Relaxed crystal structures

Zr16N16H (P-6m2), no spin, relaxed in r2SCAN:
{"group": "P-6m2", "cell": {"a": 6.436, "c": 10.846}, "sites": [["H", "1a", 0, 0, 0], ["Zr", "2g", 0, 0, 0.2536], ["Zr", "6n", 0.4997, 0.5003, 0.2518], ["Zr", "1c", "1/3", "2/3", 0], ["Zr", "3j", 0.8314, 0.1686, 0], ["Zr", "1f", "2/3", "1/3", 0.5], ["Zr", "3k", 0.1668, 0.8332, 0.5], ["N", "2i", "2/3", "1/3", 0.1313], ["N", "6n", 0.168, 0.832, 0.1332], ["N", "2h", "1/3", "2/3", 0.3691], ["N", "6n", 0.8333, 0.1667, 0.3692]]}

ZrTi2N3 (P3112), relaxed in r2SCAN:
{"group": "P3_112", "cell": {"a": 5.35, "c": 7.565}, "sites": [["Zr", "3a", 0.112, 0.888, "1/3"], ["Ti", "3a", 0.4444, 0.5556, "1/3"], ["Ti", "3a", 0.7729, 0.2271, "1/3"], ["N", "3b", 0.1198, 0.8802, "5/6"], ["N", "3b", 0.4453, 0.5547, "5/6"], ["N", "3b", 0.7704, 0.2296, "5/6"]]}

LiZr2Ta3N6 (P63/mcm), relaxed in r2SCAN:
{"group": "P6_3/mcm", "cell": {"a": 5.293, "c": 10.616}, "sites": [["Li", "2b", 0, 0, 0], ["Zr", "4d", "1/3", "2/3", 0], ["Ta", "6g", 0.6711, 0, 0.25], ["N", "12k", 0.3339, 0, 0.125]]}

HfZrTiN3 (P3112), relaxed in r2SCAN:
{"group": "P3_112", "cell": {"a": 5.475, "c": 7.744}, "sites": [["Zr", "3a", 0.1105, 0.8895, "1/3"], ["Hf", "3a", 0.4479, 0.5521, "1/3"], ["Ti", "3a", 0.7711, 0.2289, "1/3"], ["N", "3b", 0.1157, 0.8843, "5/6"], ["N", "3b", 0.4453, 0.5547, "5/6"], ["N", "3b", 0.7728, 0.2272, "5/6"]]}

HfZrN2 (R-3m), no spin, relaxed in r2SCAN:
{"group": "R-3m", "cell": {"a": 3.216, "c": 15.854}, "sites": [["Zr", "3a", 0, 0, 0], ["Hf", "3b", 0, 0, 0.5], ["N", "6c", 0, 0, 0.2462]]}

ZrTi2N3 (C2/m), relaxed in r2SCAN:
{"group": "C2/m", "cell": {"a": 5.346, "b": 9.274, "c": 5.333, "beta": 109.41}, "sites": [["Zr", "4g", 0, 0.1661, 0], ["Ti", "2b", 0, 0.5, 0], ["Ti", "2c", 0, 0, 0.5], ["Ti", "4h", 0, 0.339, 0.5], ["N", "4i", 0.2615, 0, 0.2612], ["N", "8j", 0.2494, 0.3368, 0.2615]]}

AlZr2Ti2TaN6 (C2/m), relaxed in r2SCAN:
{"group": "C2/m", "cell": {"a": 5.341, "b": 9.19, "c": 5.358, "beta": 109.28}, "sites": [["Zr", "4g", 0, 0.1687, 0], ["Ta", "2b", 0, 0.5, 0], ["Al", "2c", 0, 0, 0.5], ["Ti", "4h", 0, 0.3338, 0.5], ["N", "4i", 0.2497, 0, 0.2715], ["N", "8j", 0.2637, 0.3438, 0.2732]]}

ZrTi2N3 (Fddd), relaxed in r2SCAN:
{"group": "Fddd", "origin": 2, "cell": {"a": 6.175, "b": 8.714, "c": 18.549}, "sites": [["Zr", "16g", 0.125, 0.125, 0.7083], ["Ti", "16g", 0.125, 0.125, 0.0449], ["Ti", "16g", 0.125, 0.125, 0.8772], ["N", "16e", 0.8855, 0.125, 0.125], ["N", "32h", 0.6193, 0.3812, 0.0434]]}
